Relaxed crystal structures

K4MgTe3O12 (P1), relaxed in r2SCAN:
{"group": "P1", "cell": {"a": 10.819, "b": 5.343, "c": 6.815, "alpha": 66.88, "beta": 112.96, "gamma": 119.75}, "sites": [["K", "1a", 0.176, 0.648, 0.056], ["K", "1a", 0.6957, 0.6799, 0.0673], ["K", "1a", 0.8379, 0.3935, 0.9203], ["K", "1a", 0.3195, 0.3626, 0.9112], ["Mg", "1a", 0.0813, 0.848, 0.4826], ["Te", "1a", 0.5946, 0.8663, 0.4792], ["Te", "1a", 0.4177, 0.1765, 0.5029], ["Te", "1a", 0.9413, 0.1959, 0.5022], ["O", "1a", 0.3133, 0.8772, 0.7033], ["O", "1a", 0.776, 0.8471, 0.6681], ["O", "1a", 0.0829, 0.047, 0.6911], ["O", "1a", 0.5967, 0.0835, 0.662], ["O", "1a", 0.9756, 0.4246, 0.6818], ["O", "1a", 0.4909, 0.4814, 0.6714], ["O", "1a", 0.7159, 0.1864, 0.2994], ["O", "1a", 0.2461, 0.2005, 0.3065], ["O", "1a", 0.9078, 0.9803, 0.3122], ["O", "1a", 0.4227, 0.9641, 0.3151], ["O", "1a", 0.0211, 0.5598, 0.303], ["O", "1a", 0.5341, 0.5736, 0.316]]}

K4MgTe3O12 (R-3m), relaxed in r2SCAN:
{"group": "R-3m", "cell": {"a": 5.686, "c": 29.169}, "sites": [["K", "6c", 0, 0, 0.2159], ["K", "6c", 0, 0, 0.3625], ["Mg", "3a", 0, 0, 0], ["Te", "3b", 0, 0, 0.5], ["Te", "6c", 0, 0, 0.0892], ["O", "18h", 0.1526, 0.8474, 0.9496], ["O", "18h", 0.1664, 0.8336, 0.5368]]}

K4MgTe3O12 (Im-3m), relaxed in r2SCAN:
{"group": "Im-3m", "cell": {"a": 7.942}, "sites": [["K", "8c", 0.25, 0.25, 0.25], ["Mg", "2a", 0, 0, 0], ["Te", "6b", 0, 0.5, 0.5], ["O", "12d", 0.25, 0, 0.5], ["O", "12e", 0.2676, 0, 0]]}
